Relaxed point defects in Ca3EuCl4F4 (P4mm)

Each is one defect in a periodic cell, named by the atoms that it adds and removes. Nearby atoms may have rearranged, and its site needn't be the most stable one. Unless it was free, the lattice is the bulk crystal's, which may come from another functional.

One interstitial He atom (Ca15Cl20Eu5F20He, net moment 35 μB), relaxed in r2SCAN with the lattice free:
61
Lattice="-3.9636 -7.8692 0 11.8879 3.936 0 7.9271 15.7385 13.7704" pbc="T T T"
Ca 0.036 -3.948 0.039
Ca 3.926 -3.92 0.039
Ca -0.009 -0.075 0.049
Ca 7.934 0.077 0.049
Ca 3.962 0.001 0.064
F 7.925 -1.966 1.168
F -1.98 -3.934 1.296
F 1.981 -3.934 1.335
F -0.007 -1.981 1.329
F 1.963 0.003 1.306
F 5.962 -0.002 1.306
F 7.932 1.982 1.329
F 9.905 3.935 1.296
F 3.927 -1.968 1.37
F 3.998 1.97 1.37
Ca 5.94 -1.969 2.604
Ca 1.985 1.97 2.604
Ca 9.906 1.969 2.644
Ca 1.978 -1.968 2.66
Ca 5.947 1.969 2.66
Cl 7.933 -0.029 3.646
Cl 11.879 3.966 3.646
Cl 3.962 0.001 3.688
Cl 3.955 3.941 3.695
Cl 7.933 3.929 3.695
Cl 1.971 1.969 5.609
Cl 5.959 1.954 5.605
Cl 5.929 5.916 5.605
Cl 9.917 5.902 5.609
Cl 13.87 9.838 5.607
Ca 3.961 3.946 6.717
Ca 7.928 3.925 6.717
Ca 11.886 3.948 6.719
Ca 7.926 7.87 6.717
Ca 11.89 7.858 6.719
F 5.944 3.935 7.982
F 3.959 5.918 8.004
F 7.922 5.894 7.982
F 11.888 5.903 8.023
F 5.937 7.876 7.997
F 9.915 7.864 7.997
F 13.869 7.874 8.006
F 7.93 9.845 7.982
F 11.893 9.822 8.004
F 13.871 11.801 8.006
Eu 5.946 5.906 9.502
Eu 9.885 5.897 9.508
Eu 5.967 9.842 9.508
Eu 9.906 9.834 9.502
Eu 13.87 9.838 9.519
Cl 7.926 7.87 10.496
Cl 7.955 11.833 10.541
Cl 11.86 11.776 10.541
Cl 11.891 7.852 10.62
Cl 15.849 11.824 10.62
He 15.852 13.772 12.414
Cl 6.339 9.839 12.648
Cl 13.476 13.769 12.648
Cl 9.96 9.84 12.676
Cl 9.856 13.769 12.676
Cl 17.833 17.707 12.67
